Relaxed structures: Fm-3m Cu(111) on P63/mmc Ru(0001)

13 cells of Cu(111) on 12 of Ru(0001), with [3-41] along [1-100]; the film is strained by +2.8% and +2.8% in the plane and −1.8% along its normal. The learned potential PET-MAD placed the film on the substrate, for up to three pairs of terminations. DFT then relaxed up to 6 Å on each side of the interface, with the rest of the substrate held and the rest of the film rigid, and the same atoms of each slab alone.

The interface (Cu78Ru72), relaxed in r2SCAN+rVV10:
150
Lattice="0 9.3502 0 -8.0975 -4.6751 0 0 0 35.84" pbc="T T F"
Ru -8.097 -3.118 6.527
Ru -6.747 -0.78 6.527
Ru -4.048 -0.78 6.527
Ru -8.097 1.557 6.527
Ru -5.397 1.557 6.527
Ru -2.698 1.557 6.527
Ru -6.747 3.895 6.527
Ru -4.048 3.895 6.527
Ru -1.349 3.895 6.527
Ru -5.397 6.232 6.527
Ru -2.698 6.232 6.527
Ru -1.349 8.57 6.527
Ru -6.748 -3.896 8.579
Ru -5.398 -1.558 8.579
Ru -2.699 -1.558 8.579
Ru -6.748 0.78 8.579
Ru -4.049 0.78 8.579
Ru -1.349 0.779 8.579
Ru -5.398 3.117 8.579
Ru -2.699 3.117 8.579
Ru 0 3.117 8.579
Ru -4.049 5.455 8.579
Ru -1.349 5.455 8.579
Ru 0 7.792 8.579
Ru -5.399 -3.118 10.731
Ru -6.749 -0.78 10.731
Ru -4.049 -0.78 10.731
Ru -1.35 -0.78 10.731
Ru -5.399 1.557 10.731
Ru -2.7 1.557 10.731
Ru -0.001 1.557 10.731
Ru -6.749 3.895 10.731
Ru -4.049 3.895 10.731
Ru -1.35 3.895 10.731
Ru -2.7 6.232 10.731
Ru -0.001 6.232 10.731
Ru -6.749 -3.896 12.884
Ru -8.091 -1.557 12.884
Ru -5.394 -1.564 12.884
Ru -6.744 0.776 12.887
Ru -4.045 0.774 12.88
Ru -1.346 0.78 12.883
Ru -5.4 3.115 12.881
Ru -2.696 3.116 12.879
Ru -4.049 5.45 12.883
Ru -1.346 5.453 12.889
Ru -2.696 7.787 12.888
Ru 0 7.79 12.89
Ru -6.727 -0.786 15.016
Ru -4.033 -0.789 15.005
Ru -5.382 1.548 14.994
Ru -8.086 1.551 15.011
Ru -2.692 1.555 14.992
Ru -0.001 1.564 15.015
Ru -6.745 3.885 15.01
Ru -4.045 3.877 14.994
Ru -1.342 3.892 15.007
Ru -5.396 6.214 15.017
Ru -2.697 6.218 15.011
Ru -1.346 8.571 15.011
Ru -6.781 -3.916 17.049
Ru -5.336 -1.599 17.05
Ru -8.073 -1.504 17.06
Ru -6.71 0.775 17.065
Ru -3.995 0.754 17.061
Ru -1.341 0.803 17.07
Ru -5.414 3.078 17.06
Ru -2.695 3.128 17.062
Ru -4.059 5.407 17.064
Ru -1.325 5.46 17.075
Ru -2.664 7.753 17.075
Ru -0.012 7.78 17.072
Cu -2.614 1.795 19.241
Cu -3.286 -0.561 19.295
Cu -0.605 -0.059 19.305
Cu -7.728 0.338 19.306
Cu -5.176 1.175 19.259
Cu -6.867 2.931 19.291
Cu -4.364 3.722 19.255
Cu -1.991 4.33 19.281
Cu -3.801 6.379 19.326
Cu -1.335 6.909 19.274
Cu -5.858 -1.296 19.412
Cu -0.143 2.367 19.365
Cu -6.147 5.488 19.406
Cu -4.678 -0.262 21.325
Cu -2.134 0.431 21.287
Cu -6.576 1.454 21.299
Cu -4.053 2.215 21.266
Cu -1.598 2.93 21.303
Cu -5.882 3.979 21.326
Cu -3.445 4.787 21.293
Cu -0.991 5.459 21.319
Cu -2.778 7.322 21.327
Cu -0.279 7.933 21.324
Cu -7.743 -3.593 21.357
Cu -5.274 -2.758 21.374
Cu -7.249 -1.037 21.364
Cu -6.768 -2.462 23.341
Cu -4.258 -1.716 23.337
Cu -1.76 -1.006 23.323
Cu -6.147 0.046 23.323
Cu -3.632 0.79 23.307
Cu -1.153 1.506 23.317
Cu -8.015 1.835 23.325
Cu -5.518 2.545 23.311
Cu -3.048 3.305 23.303
Cu -0.57 4.017 23.332
Cu -7.372 4.347 23.335
Cu -4.901 5.091 23.325
Cu -2.422 5.828 23.322
Cu -5.746 -1.381 25.327
Cu -3.255 -0.662 25.327
Cu -0.763 0.057 25.327
Cu -7.615 0.417 25.327
Cu -5.123 1.136 25.327
Cu -2.632 1.855 25.327
Cu -0.14 2.574 25.327
Cu -6.992 2.934 25.327
Cu -4.5 3.653 25.327
Cu -2.009 4.372 25.327
Cu -6.369 5.451 25.327
Cu -3.878 6.171 25.327
Cu -1.386 6.89 25.327
Cu -7.815 -3.538 27.327
Cu -5.323 -2.819 27.327
Cu -7.192 -1.021 27.327
Cu -4.7 -0.302 27.327
Cu -2.209 0.418 27.327
Cu -6.569 1.497 27.327
Cu -4.077 2.216 27.327
Cu -1.586 2.935 27.327
Cu -5.946 4.014 27.327
Cu -3.455 4.733 27.327
Cu -0.963 5.452 27.327
Cu -2.832 7.251 27.327
Cu -0.34 7.97 27.327
Cu -6.778 -2.459 29.312
Cu -4.286 -1.74 29.312
Cu -1.794 -1.021 29.312
Cu -6.155 0.058 29.312
Cu -3.663 0.777 29.312
Cu -1.172 1.497 29.312
Cu -8.023 1.856 29.312
Cu -5.532 2.576 29.312
Cu -3.04 3.295 29.312
Cu -0.549 4.014 29.312
Cu -7.401 4.374 29.312
Cu -4.909 5.093 29.312
Cu -2.417 5.812 29.312

The strained slab of Fm-3m Cu(111) alone (Cu78), relaxed in r2SCAN+rVV10:
78
Lattice="0 9.3502 0 -8.0975 -4.6751 0 0 0 23.04" pbc="T T F"
Cu -5.717 -1.38 6.537
Cu -3.225 -0.66 6.537
Cu -0.734 0.059 6.537
Cu -7.585 0.419 6.537
Cu -5.094 1.138 6.537
Cu -2.602 1.857 6.537
Cu -0.111 2.576 6.537
Cu -6.962 2.936 6.537
Cu -4.471 3.655 6.537
Cu -1.979 4.374 6.537
Cu -6.339 5.453 6.537
Cu -3.848 6.172 6.537
Cu -1.356 6.892 6.537
Cu -7.793 -3.536 8.522
Cu -5.302 -2.817 8.522
Cu -7.17 -1.019 8.522
Cu -4.679 -0.3 8.522
Cu -2.187 0.42 8.522
Cu -6.548 1.498 8.522
Cu -4.056 2.218 8.522
Cu -1.565 2.937 8.522
Cu -5.925 4.016 8.522
Cu -3.433 4.735 8.522
Cu -0.942 5.454 8.522
Cu -2.81 7.252 8.522
Cu -0.319 7.972 8.522
Cu -6.756 -2.456 10.519
Cu -4.265 -1.736 10.519
Cu -1.773 -1.017 10.519
Cu -6.134 0.062 10.519
Cu -3.642 0.781 10.519
Cu -1.15 1.5 10.519
Cu -8.002 1.86 10.519
Cu -5.511 2.579 10.519
Cu -3.019 3.298 10.519
Cu -0.528 4.017 10.519
Cu -7.379 4.377 10.519
Cu -4.888 5.096 10.519
Cu -2.396 5.816 10.519
Cu -5.72 -1.376 12.518
Cu -3.228 -0.657 12.518
Cu -0.737 0.062 12.518
Cu -7.588 0.422 12.518
Cu -5.097 1.141 12.518
Cu -2.605 1.86 12.518
Cu -0.114 2.58 12.518
Cu -6.965 2.939 12.518
Cu -4.474 3.659 12.518
Cu -1.982 4.378 12.518
Cu -6.343 5.457 12.518
Cu -3.851 6.176 12.518
Cu -1.359 6.895 12.518
Cu -7.788 -3.533 14.517
Cu -5.297 -2.814 14.517
Cu -7.165 -1.015 14.517
Cu -4.674 -0.296 14.517
Cu -2.182 0.423 14.517
Cu -6.542 1.502 14.517
Cu -4.051 2.221 14.517
Cu -1.559 2.94 14.517
Cu -5.919 4.019 14.517
Cu -3.428 4.738 14.517
Cu -0.936 5.458 14.517
Cu -2.805 7.256 14.517
Cu -0.314 7.975 14.517
Cu -6.751 -2.454 16.503
Cu -4.259 -1.734 16.503
Cu -1.768 -1.015 16.503
Cu -6.128 0.064 16.503
Cu -3.636 0.783 16.503
Cu -1.145 1.502 16.503
Cu -7.997 1.862 16.503
Cu -5.505 2.581 16.503
Cu -3.014 3.3 16.503
Cu -0.522 4.019 16.503
Cu -7.374 4.379 16.503
Cu -4.882 5.098 16.503
Cu -2.391 5.818 16.503
